Relaxed structures: Ca2SF2

In Ca2SF2, a fraction x of the S atoms was replaced by Se. Every composition used one cell of 10 atoms with 2 of these sites, and the atoms and the lattice relaxed.

Ca2SF2 (started in P-3m1), relaxed in SCAN+rVV10 (VASP):
{"group": "C2/m", "cell": {"a": 6.761, "b": 3.904, "c": 6.495, "beta": 90.04}, "sites": [["Ca", "4i", 0.1663, 0.5, 0.2585], ["F", "4i", 0.1667, 0.5, 0.6186], ["S", "2a", 0, 0, 0]]}

Ca2SF2 (P-3m1), relaxed in LDA (CP2K):
{"group": "P-3m1", "cell": {"a": 3.849, "c": 6.418}, "sites": [["Ca", "2d", "1/3", "2/3", 0.7419], ["F", "2d", "1/3", "2/3", 0.3805], ["S", "1a", 0, 0, 0]]}

Ca4SeSF4 (C2/m), relaxed in PBEsol (our DFT code):
{"group": "C2/m", "cell": {"a": 14.741, "b": 3.925, "c": 6.803, "beta": 117.47}, "sites": [["Ca", "4i", 0.1309, 0, 0.4681], ["Ca", "4i", 0.1315, 0.5, 0.9601], ["F", "4i", 0.1912, 0, 0.8574], ["F", "4i", 0.1913, 0.5, 0.3584], ["S", "2d", 0, 0.5, 0.5], ["Se", "2a", 0, 0, 0]]}

Ca4SeSF4 (C2/m), relaxed in SCAN+rVV10 (VASP):
{"group": "C2/m", "cell": {"a": 14.803, "b": 3.945, "c": 6.835, "beta": 117.48}, "sites": [["Ca", "4i", 0.131, 0, 0.4683], ["Ca", "4i", 0.1318, 0.5, 0.9607], ["F", "4i", 0.1914, 0, 0.8578], ["F", "4i", 0.1916, 0.5, 0.3588], ["S", "2d", 0, 0.5, 0.5], ["Se", "2a", 0, 0, 0]]}

Ca4SeSF4 (C2/m), relaxed in LDA (CP2K):
{"group": "C2/m", "cell": {"a": 14.623, "b": 3.887, "c": 6.734, "beta": 117.4}, "sites": [["Ca", "4i", 0.1308, 0, 0.4679], ["Ca", "4i", 0.1314, 0.5, 0.9605], ["F", "4i", 0.191, 0.5, 0.3583], ["F", "4i", 0.191, 0, 0.8572], ["S", "2d", 0, 0.5, 0.5], ["Se", "2a", 0, 0, 0]]}

Ca2SeF2 (P-3m1), relaxed in r2SCAN (our DFT code):
{"group": "P-3m1", "cell": {"a": 4.0, "c": 6.65}, "sites": [["Ca", "2d", "1/3", "2/3", 0.7329], ["F", "2d", "1/3", "2/3", 0.3851], ["Se", "1a", 0, 0, 0]]}

Ca2SeF2 (started in P-3m1), relaxed in SCAN+rVV10 (VASP):
{"group": "C2/m", "cell": {"a": 6.903, "b": 3.984, "c": 6.643, "beta": 90.04}, "sites": [["Ca", "4i", 0.1667, 0.5, 0.7329], ["F", "4i", 0.1668, 0.5, 0.3844], ["Se", "2a", 0, 0, 0]]}

Ca2SeF2 (P-3m1), relaxed in LDA (CP2K):
{"group": "P-3m1", "cell": {"a": 3.924, "c": 6.569}, "sites": [["Ca", "2d", "1/3", "2/3", 0.7335], ["F", "2d", "1/3", "2/3", 0.3836], ["Se", "1a", 0, 0, 0]]}
